Relaxed structures: R-3m CdCN2(01-12) on F-43m LuNiSb(110)

3 cells of CdCN2(01-12) on 2 of LuNiSb(110), with [20-2-1] along [001]; the film is strained by +1.3% and −4.0% in the plane and +2.6% along its normal. The learned potential PET-MAD placed the film on the substrate, for up to three pairs of terminations. DFT then relaxed up to 6 Å on each side of the interface, with the rest of the substrate held and the rest of the film rigid, and the same atoms of each slab alone.

The interface (21 C, 21 Cd, 22 Lu, 42 N, 22 Ni and 22 Sb atoms), relaxed in r2SCAN+rVV10:
150
Lattice="0 6.1986 0 -8.7661 0 0 0 0 56" pbc="T T F"
Sb -4.384 3.116 6.817
Sb -0.001 3.116 6.817
Lu -4.383 0.015 6.904
Lu 0 0.015 6.904
Ni -6.574 4.602 7.053
Ni -2.191 4.602 7.053
Sb -6.575 0.011 9.093
Sb -2.192 0.011 9.093
Ni -4.383 1.529 9.107
Ni 0 1.529 9.107
Lu -6.575 3.095 9.082
Lu -2.192 3.095 9.082
Sb -4.383 3.094 11.291
Sb 0 3.094 11.291
Ni -6.575 4.648 11.286
Ni -2.192 4.648 11.286
Lu -4.383 6.194 11.293
Lu 0 6.194 11.293
Sb -6.575 0 13.477
Sb -2.192 0 13.477
Ni -4.383 1.55 13.477
Ni 0 1.55 13.477
Lu -6.575 3.099 13.477
Lu -2.192 3.099 13.477
Lu -4.383 0 15.668
Lu 0 0 15.668
Sb -4.383 3.099 15.668
Sb 0 3.099 15.668
Ni -6.575 4.649 15.668
Ni -2.192 4.649 15.668
Sb -6.575 0 17.86
Sb -2.192 0 17.86
Ni -4.383 1.55 17.86
Ni 0 1.55 17.86
Lu -6.575 3.099 17.86
Lu -2.192 3.099 17.86
Lu -4.383 0 20.051
Lu 0 0 20.051
Sb -4.383 3.099 20.051
Sb 0 3.099 20.051
Ni -6.575 4.649 20.051
Ni -2.192 4.649 20.051
Sb -6.575 0 22.243
Sb -2.192 0 22.243
Ni -4.383 1.55 22.243
Ni 0 1.55 22.243
Lu -6.575 3.099 22.243
Lu -2.192 3.099 22.243
Sb -8.757 3.094 24.415
Sb -4.38 3.084 24.408
Ni -6.564 4.647 24.427
Ni -2.184 4.647 24.417
Lu -8.751 6.191 24.445
Lu -4.378 6.183 24.454
Ni -4.365 1.465 26.648
Ni -8.747 1.55 26.623
Lu -2.214 3.028 26.563
Lu -6.537 3.059 26.584
Sb -2.158 6.161 26.631
Sb -6.555 6.188 26.667
Sb -8.749 3.364 28.566
Ni -2.18 4.555 28.65
Sb -4.397 3.129 28.748
Ni -6.597 4.67 28.744
Lu -4.328 6.147 29.044
Lu -8.63 0.264 29.061
N -1.777 5.977 30.143
N -8.015 1.403 30.945
Cd -6.853 5.34 31.24
C -1.489 5.319 31.159
N -4.458 5.93 31.317
C -7.235 2.153 31.549
Cd -1.224 2.433 31.453
Cd -4.345 3.591 31.554
C -3.826 0.676 31.753
N -3.225 1.669 32.143
N -6.501 2.923 32.136
N -1.191 4.651 32.136
N -6.892 5.764 33.583
N -0.897 1.661 33.784
N -4.053 3.834 33.874
C -6.258 0.424 34.211
Cd -0.411 5.637 34.192
Cd -3.269 1.634 34.428
C -0.328 2.561 34.385
Cd -6.289 3.561 34.379
C -3.379 4.722 34.389
N -5.631 1.27 34.84
N -8.533 3.503 34.941
N -2.683 5.593 34.895
N -3.03 1.876 36.665
N -5.952 3.943 36.665
N -0.108 6.009 36.665
C -8.272 0.729 37.212
Cd -5.349 1.763 37.211
C -2.428 2.796 37.212
Cd -8.271 3.829 37.211
C -5.35 4.862 37.212
Cd -2.427 5.895 37.211
N -7.668 1.647 37.758
N -1.824 3.713 37.758
N -4.746 5.779 37.758
N -5.147 1.982 39.559
N -8.069 4.048 39.559
N -2.225 6.114 39.559
C -1.623 0.835 40.106
Cd -7.466 1.868 40.105
C -4.545 2.901 40.106
Cd -1.622 3.935 40.105
C -7.467 4.967 40.106
Cd -4.544 6.001 40.105
N -1.019 1.752 40.652
N -3.941 3.818 40.652
N -6.863 5.885 40.652
N -4.342 0.021 42.453
N -7.264 2.087 42.453
N -1.42 4.154 42.453
C -3.74 0.94 43
Cd -0.817 1.974 43
C -6.662 3.006 43
Cd -3.739 4.04 43
C -0.818 5.073 43
Cd -6.661 6.106 43
N -3.136 1.858 43.546
N -6.058 3.924 43.546
N -0.214 5.99 43.546
N -6.432 0.254 45.319
N -0.588 2.32 45.319
N -3.51 4.386 45.319
C -5.792 1.163 45.831
C -8.714 3.23 45.831
C -2.87 5.296 45.831
Cd -8.708 0.138 45.89
Cd -2.864 2.204 45.89
Cd -5.786 4.271 45.89
N -2.231 0.005 46.344
N -5.153 2.071 46.344
N -8.075 4.138 46.344
N -8.525 0.392 48.295
N -2.681 2.458 48.295
N -5.603 4.525 48.295
Cd -2.066 0.23 48.664
C -7.859 1.333 48.75
Cd -4.988 2.296 48.664
C -2.015 3.399 48.75
Cd -7.91 4.362 48.664
C -4.937 5.466 48.75
N -4.283 0.191 49.193
N -7.205 2.258 49.193
N -1.361 4.324 49.193

The strained slab of R-3m CdCN2(01-12) alone (21 C, 21 Cd and 42 N atoms), relaxed in r2SCAN+rVV10:
84
Lattice="0 6.1986 0 -8.7661 0 0 0 0 32" pbc="T T F"
N -7.641 1.232 6.886
N -1.797 3.299 6.886
N -4.719 5.365 6.886
C -4.07 0.084 7.357
Cd -1.097 1.19 7.436
C -6.992 2.15 7.357
Cd -4.019 3.256 7.436
C -1.148 4.216 7.357
Cd -6.941 5.322 7.436
N -3.408 1.021 7.83
N -6.33 3.087 7.83
N -0.486 5.153 7.83
N -0.926 1.43 9.739
N -3.848 3.496 9.739
N -6.77 5.562 9.739
Cd -3.215 1.294 10.219
Cd -6.137 3.36 10.219
Cd -0.293 5.426 10.219
C -6.132 0.267 10.268
C -0.288 2.333 10.268
C -3.21 4.399 10.268
N -5.492 1.172 10.79
N -8.414 3.238 10.79
N -2.57 5.305 10.79
N -2.94 1.64 12.561
N -5.862 3.706 12.561
N -0.018 5.772 12.561
C -8.182 0.493 13.108
Cd -5.259 1.526 13.107
C -2.338 2.559 13.108
Cd -8.181 3.592 13.107
C -5.26 4.625 13.108
Cd -2.337 5.659 13.107
N -7.578 1.41 13.654
N -1.734 3.476 13.654
N -4.656 5.542 13.654
N -5.057 1.745 15.455
N -7.979 3.811 15.455
N -2.135 5.877 15.455
C -1.533 0.598 16.002
Cd -7.376 1.632 16.002
C -4.455 2.664 16.002
Cd -1.532 3.698 16.002
C -7.377 4.73 16.002
Cd -4.454 5.764 16.002
N -0.928 1.516 16.548
N -3.851 3.582 16.548
N -6.773 5.648 16.548
N -7.174 1.851 18.35
N -1.33 3.917 18.35
N -4.252 5.983 18.35
C -3.65 0.704 18.896
Cd -0.727 1.737 18.896
C -6.572 2.77 18.896
Cd -3.649 3.803 18.896
C -0.728 4.836 18.896
Cd -6.571 5.869 18.896
N -3.046 1.621 19.442
N -5.968 3.687 19.442
N -0.123 5.753 19.442
N -6.342 0.017 21.215
N -0.497 2.083 21.215
N -3.42 4.149 21.215
C -5.702 0.927 21.727
C -8.624 2.993 21.727
C -2.78 5.059 21.727
Cd -2.773 1.968 21.786
Cd -5.695 4.034 21.786
Cd -8.617 6.1 21.786
N -5.062 1.835 22.24
N -7.984 3.901 22.24
N -2.14 5.967 22.24
N -8.435 0.155 24.191
N -2.591 2.222 24.191
N -5.513 4.288 24.191
C -7.769 1.097 24.646
Cd -4.897 2.059 24.56
C -1.925 3.163 24.646
Cd -7.819 4.125 24.56
C -4.847 5.229 24.646
Cd -1.975 6.192 24.56
N -7.115 2.021 25.089
N -1.271 4.087 25.089
N -4.192 6.153 25.089
